Relaxed surfaces of FeAlO3 (R-3)

Miller indices refer to the conventional cell with roughly a = 5.0 Å, c = 13.6 Å. A slab's termination, or an adsorbate's site, needn't be the most stable one. Unless it was free, the lattice is the bulk crystal's, which may come from another functional.

A (01-12) slab with OH added as an adsorbate (12 Al, 12 Fe, 1 H and 37 O atoms, net moment 1 μB), relaxed in r2SCAN with the first 40 atoms held:
62
Lattice="4.9052 0 0 0 10.6145 0 0 0 23.6415" pbc="T T F"
O 3.187 0.732 5.856
O 3.187 6.04 5.856
O 4.052 3.487 5.986
O 4.052 8.794 5.986
Fe 4.701 1.69 6.244
Fe 4.701 6.997 6.244
Al 2.564 4.412 6.428
Al 2.564 9.72 6.428
O 0.972 0.123 6.896
O 1.499 2.949 6.865
O 0.972 5.43 6.896
O 1.499 8.257 6.865
Al 0.026 3.974 7.623
Al 0.026 9.281 7.623
Fe 2.373 1.458 7.731
Fe 2.373 6.766 7.731
O 4.191 2.144 8.149
O 3.286 4.752 8.092
O 4.191 7.451 8.149
O 3.286 10.059 8.092
O 0.717 3.879 9.374
O 0.717 9.186 9.374
O 1.639 1.299 9.524
O 1.639 6.606 9.524
Fe 2.451 4.633 9.803
Fe 2.451 9.941 9.803
Al 4.9 2.124 9.871
Al 4.9 7.431 9.871
O 3.949 0.668 10.565
O 3.409 3.146 10.577
O 3.949 5.975 10.565
O 3.409 8.454 10.577
Al 2.458 1.691 11.271
Fe 0.002 4.488 11.339
Al 2.458 6.998 11.271
Fe 0.002 9.795 11.339
O 0.814 2.515 11.618
O 0.814 7.823 11.618
O 1.736 5.242 11.768
O 1.736 10.55 11.768
O 3.169 1.677 12.991
O 3.184 6.949 12.957
O 4.088 4.411 13.054
O 4.135 9.659 13.114
Fe 0.072 2.334 13.414
Fe 0.024 7.774 13.387
Al 2.438 5.145 13.482
Al 2.453 10.437 13.532
O 0.947 0.856 14.21
O 1.48 3.736 14.249
O 1.565 8.875 14.239
O 0.99 6.253 14.309
Al 4.82 4.736 14.708
Fe 2.57 7.392 14.845
Fe 2.631 2.132 14.908
O 3.302 5.707 15.135
Al 4.821 10.116 15.098
O 3.229 0.339 15.159
O 4.142 3.129 15.264
O 3.984 8.291 15.251
O 0.592 10.104 16.685
H 1.545 10.139 16.772

A (01-12) slab (12 Al, 12 Fe and 36 O atoms), relaxed in r2SCAN with the first 40 atoms held:
60
Lattice="4.9052 0 0 0 10.6145 0 0 0 23.6415" pbc="T T F"
O 3.187 0.732 5.856
O 3.187 6.04 5.856
O 4.052 3.487 5.986
O 4.052 8.794 5.986
Fe 4.701 1.69 6.244
Fe 4.701 6.997 6.244
Al 2.564 4.412 6.428
Al 2.564 9.72 6.428
O 0.972 0.123 6.896
O 1.499 2.949 6.865
O 0.972 5.43 6.896
O 1.499 8.257 6.865
Al 0.026 3.974 7.623
Al 0.026 9.281 7.623
Fe 2.373 1.458 7.731
Fe 2.373 6.766 7.731
O 4.191 2.144 8.149
O 3.286 4.752 8.092
O 4.191 7.451 8.149
O 3.286 10.059 8.092
O 0.717 3.879 9.374
O 0.717 9.186 9.374
O 1.639 1.299 9.524
O 1.639 6.606 9.524
Fe 2.451 4.633 9.803
Fe 2.451 9.941 9.803
Al 4.9 2.124 9.871
Al 4.9 7.431 9.871
O 3.949 0.668 10.565
O 3.409 3.146 10.577
O 3.949 5.975 10.565
O 3.409 8.454 10.577
Al 2.458 1.691 11.271
Fe 0.002 4.488 11.339
Al 2.458 6.998 11.271
Fe 0.002 9.795 11.339
O 0.814 2.515 11.618
O 0.814 7.823 11.618
O 1.736 5.242 11.768
O 1.736 10.55 11.768
O 3.166 1.67 12.992
O 4.071 4.37 13.05
O 3.166 6.976 12.992
O 4.071 9.678 13.05
Fe 0.079 2.357 13.411
Fe 0.076 7.664 13.412
Al 2.426 5.15 13.519
Al 2.426 10.456 13.519
O 1.478 3.694 14.246
O 1.478 9 14.248
O 0.954 0.866 14.277
O 0.953 6.175 14.279
Al 4.792 4.71 14.715
Al 4.792 10.017 14.715
Fe 2.656 2.125 14.899
Fe 2.652 7.432 14.902
O 3.305 0.328 15.158
O 3.305 5.637 15.158
O 4.169 3.084 15.288
O 4.168 8.389 15.285

A (01-12) slab (12 Al, 12 Fe and 36 O atoms), relaxed in HSE06+D4 with the first 40 atoms held:
60
Lattice="4.9052 0 0 0 10.6145 0 0 0 23.6415" pbc="T T F"
O 3.187 0.732 5.856
O 3.187 6.04 5.856
O 4.052 3.487 5.986
O 4.052 8.794 5.986
Fe 4.701 1.69 6.244
Fe 4.701 6.997 6.244
Al 2.564 4.412 6.428
Al 2.564 9.72 6.428
O 0.972 0.123 6.896
O 1.499 2.949 6.865
O 0.972 5.43 6.896
O 1.499 8.257 6.865
Al 0.026 3.974 7.623
Al 0.026 9.281 7.623
Fe 2.373 1.458 7.731
Fe 2.373 6.766 7.731
O 4.191 2.144 8.149
O 3.286 4.752 8.092
O 4.191 7.451 8.149
O 3.286 10.059 8.092
O 0.717 3.879 9.374
O 0.717 9.186 9.374
O 1.639 1.299 9.524
O 1.639 6.606 9.524
Fe 2.451 4.633 9.803
Fe 2.451 9.941 9.803
Al 4.9 2.124 9.871
Al 4.9 7.431 9.871
O 3.949 0.668 10.565
O 3.409 3.146 10.577
O 3.949 5.975 10.565
O 3.409 8.454 10.577
Al 2.458 1.691 11.271
Fe 0.002 4.488 11.339
Al 2.458 6.998 11.271
Fe 0.002 9.795 11.339
O 0.814 2.515 11.618
O 0.814 7.823 11.618
O 1.736 5.242 11.768
O 1.736 10.55 11.768
O 3.168 1.671 12.981
O 4.069 4.365 13.03
O 3.168 6.978 12.981
O 4.069 9.672 13.03
Fe 0.073 2.357 13.4
Fe 0.073 7.664 13.4
Al 2.425 5.137 13.502
Al 2.425 10.444 13.502
O 1.475 3.683 14.222
O 1.475 8.991 14.222
O 0.956 0.863 14.255
O 0.956 6.17 14.255
Al 4.786 4.708 14.683
Al 4.786 10.015 14.683
Fe 2.648 2.116 14.857
Fe 2.648 7.424 14.857
O 3.303 0.323 15.129
O 3.303 5.63 15.129
O 4.168 3.069 15.235
O 4.168 8.376 15.235

A (01-12) slab with OH added as an adsorbate (12 Al, 12 Fe, 1 H and 37 O atoms, net moment 1 μB), relaxed in HSE06+D4 with the first 40 atoms held:
62
Lattice="4.9052 0 0 0 10.6145 0 0 0 23.6415" pbc="T T F"
O 3.187 0.732 5.856
O 3.187 6.04 5.856
O 4.052 3.487 5.986
O 4.052 8.794 5.986
Fe 4.701 1.69 6.244
Fe 4.701 6.997 6.244
Al 2.564 4.412 6.428
Al 2.564 9.72 6.428
O 0.972 0.123 6.896
O 1.499 2.949 6.865
O 0.972 5.43 6.896
O 1.499 8.257 6.865
Al 0.026 3.974 7.623
Al 0.026 9.281 7.623
Fe 2.373 1.458 7.731
Fe 2.373 6.766 7.731
O 4.191 2.144 8.149
O 3.286 4.752 8.092
O 4.191 7.451 8.149
O 3.286 10.059 8.092
O 0.717 3.879 9.374
O 0.717 9.186 9.374
O 1.639 1.299 9.524
O 1.639 6.606 9.524
Fe 2.451 4.633 9.803
Fe 2.451 9.941 9.803
Al 4.9 2.124 9.871
Al 4.9 7.431 9.871
O 3.949 0.668 10.565
O 3.409 3.146 10.577
O 3.949 5.975 10.565
O 3.409 8.454 10.577
Al 2.458 1.691 11.271
Fe 0.002 4.488 11.339
Al 2.458 6.998 11.271
Fe 0.002 9.795 11.339
O 0.814 2.515 11.618
O 0.814 7.823 11.618
O 1.736 5.242 11.768
O 1.736 10.55 11.768
O 3.173 1.678 12.976
O 4.082 4.406 13.034
O 3.184 6.946 12.951
O 4.142 9.648 13.108
Fe 0.063 2.341 13.4
Fe 0.021 7.766 13.364
Al 2.434 5.136 13.464
Al 2.453 10.423 13.516
O 0.956 0.867 14.189
O 1.474 3.728 14.222
O 1.559 8.858 14.214
O 0.976 6.243 14.287
Al 4.809 4.733 14.68
Fe 2.62 2.127 14.862
Fe 2.559 7.384 14.852
O 3.226 0.337 15.131
O 3.287 5.698 15.119
Al 4.823 10.141 15.058
O 4.142 3.115 15.213
O 3.956 8.26 15.238
O 0.595 10.078 16.638
H 1.545 10.155 16.714
